Relaxed surfaces of Sb2ZnSn2 (Imma)

Miller indices refer to the conventional cell with roughly a = 4.5 Å, b = 4.5 Å, c = 31.3 Å. A slab's termination, or an adsorbate's site, needn't be the most stable one. Unless it was free, the lattice is the bulk crystal's, which may come from another functional.

A (001) slab (8 Sb, 8 Sn and 4 Zn atoms), relaxed in r2SCAN+rVV10 with the first 10 atoms held:
20
Lattice="6.3864 0 0 0.0729 6.386 0 0 0 29.9005" pbc="T T F"
Sn 4.001 0.798 11.876
Sn 0.844 3.991 11.876
Sn 2.422 2.395 13.554
Sn 5.652 5.588 13.554
Sn 0.807 0.798 15.208
Sn 4.037 3.991 15.208
Sb 5.615 2.395 16.945
Sb 2.459 5.588 16.945
Zn 4.001 0.798 18.289
Zn 0.844 3.991 18.289
Sb 0.625 0.619 8.418
Zn 2.422 2.395 8.354
Sb 4.219 4.171 8.418
Sn 5.615 2.395 10.205
Sn 2.459 5.588 10.204
Sb 2.422 2.395 19.662
Sb 5.652 5.588 19.662
Sb 0.606 1.001 21.476
Sb 4.238 3.789 21.476
Zn 2.459 5.588 21.55

A (001) slab (4 Sb, 4 Sn and 2 Zn atoms), relaxed in r2SCAN+rVV10 with the first 4 atoms held:
10
Lattice="4.49 0 0 0 4.5416 0 0 0 28.2467" pbc="T T F"
Sb 0 3.406 12.21
Zn 0 1.135 13.554
Sb 2.245 1.135 14.909
Sb 2.245 3.406 16.67
Sn 0 1.135 7.026
Sn 2.245 1.135 8.79
Sn 2.245 3.406 10.46
Zn 0 3.406 18.044
Sb 0 1.135 19.396
Sn 2.245 1.135 21.192

A (015) slab (12 Sb, 12 Sn and 6 Zn atoms), relaxed in r2SCAN+rVV10:
30
Lattice="4.49 0 0 2.245 19.3109 0 0 0 22.9285" pbc="T T F"
Sn 4.49 14.094 6.842
Sb 2.245 3.063 6.892
Sb 4.49 6.588 7.494
Sn 2.245 18.396 7.817
Zn 2.245 10.586 8.148
Sn 4.49 16.734 8.093
Sn 4.49 1.904 8.173
Zn 2.245 5.378 8.151
Sb 4.49 9.243 8.301
Sb 2.245 13.152 8.417
Sb 2.245 5.738 10.779
Sn 4.49 1.735 11.02
Zn 2.245 13.244 11.045
Sn 4.49 16.938 10.975
Sb 4.49 9.296 11.149
Sb 4.49 12.066 11.779
Sn 2.245 0.316 11.908
Zn 2.245 8.118 11.883
Sn 4.49 4.423 11.954
Sb 2.245 15.624 12.15
Sb 2.245 8.209 14.511
Sb 4.49 12.119 14.627
Sn 2.245 0.147 14.755
Sn 4.49 4.628 14.835
Zn 2.245 10.775 14.781
Zn 2.245 15.984 14.777
Sn 2.245 2.966 15.112
Sb 4.49 14.774 15.435
Sb 2.245 18.299 16.037
Sn 4.49 7.268 16.087

A (011) slab (12 Sb, 12 Sn and 6 Zn atoms), relaxed in r2SCAN+rVV10:
30
Lattice="4.49 0 0 2.245 15.7847 0 0 0 27.0457" pbc="T T F"
Sb 2.245 3.86 7.318
Sn 4.49 5.467 7.908
Sb 2.245 15.731 7.975
Sn 2.245 9.5 8.325
Zn 4.49 14.669 8.79
Sn 4.49 7.986 9.213
Zn 2.245 3.117 9.9
Sb 4.49 1.702 10.129
Sn 2.245 11.185 10.662
Sb 4.49 12.934 10.747
Sn 4.49 6.505 11.666
Sb 2.245 4.794 11.904
Sb 4.49 0.254 12.568
Zn 4.49 14.655 12.734
Sn 2.245 9.999 13.276
Sn 4.49 8.4 13.77
Zn 2.245 3.744 14.311
Sb 4.49 2.359 14.478
Sb 4.49 13.604 15.142
Sn 2.245 11.894 15.38
Sb 2.245 5.464 16.299
Sn 4.49 7.213 16.384
Sb 4.49 0.911 16.916
Zn 4.49 15.281 17.146
Sn 2.245 10.412 17.833
Zn 2.245 3.729 18.256
Sn 4.49 8.898 18.72
Sb 4.49 2.667 19.07
Sn 2.245 12.932 19.138
Sb 4.49 14.538 19.727

A (013) slab (12 Sb, 12 Sn and 6 Zn atoms), relaxed in r2SCAN+rVV10:
30
Lattice="4.49 0 0 2.245 17.0414 0 0 0 26.4746" pbc="T T F"
Sn 4.49 7.981 7.371
Sb 4.49 2.949 7.898
Zn 2.245 4.273 8.122
Sb 2.245 6.814 8.78
Sn 4.49 10.344 9.131
Sn 2.245 12.033 9.214
Sb 4.49 16.146 9.22
Sn 2.245 14.705 10.197
Sb 4.49 2.404 10.623
Zn 2.245 0.995 11.047
Zn 2.245 6.196 11.323
Sb 4.49 4.942 11.89
Sn 4.49 9.907 11.983
Sb 2.245 8.376 12.807
Sn 2.245 13.837 12.925
Sn 4.49 12.282 13.549
Sb 2.245 0.702 13.667
Sn 2.245 16.212 14.492
Sb 4.49 4.136 14.585
Zn 2.245 2.881 15.152
Zn 2.245 8.083 15.428
Sb 4.49 6.673 15.852
Sn 4.49 11.414 16.278
Sb 2.245 9.973 17.255
Sn 4.49 14.086 17.261
Sn 2.245 15.774 17.343
Sb 2.245 2.264 17.694
Zn 2.245 4.805 18.353
Sb 4.49 6.128 18.576
Sn 4.49 1.096 19.104
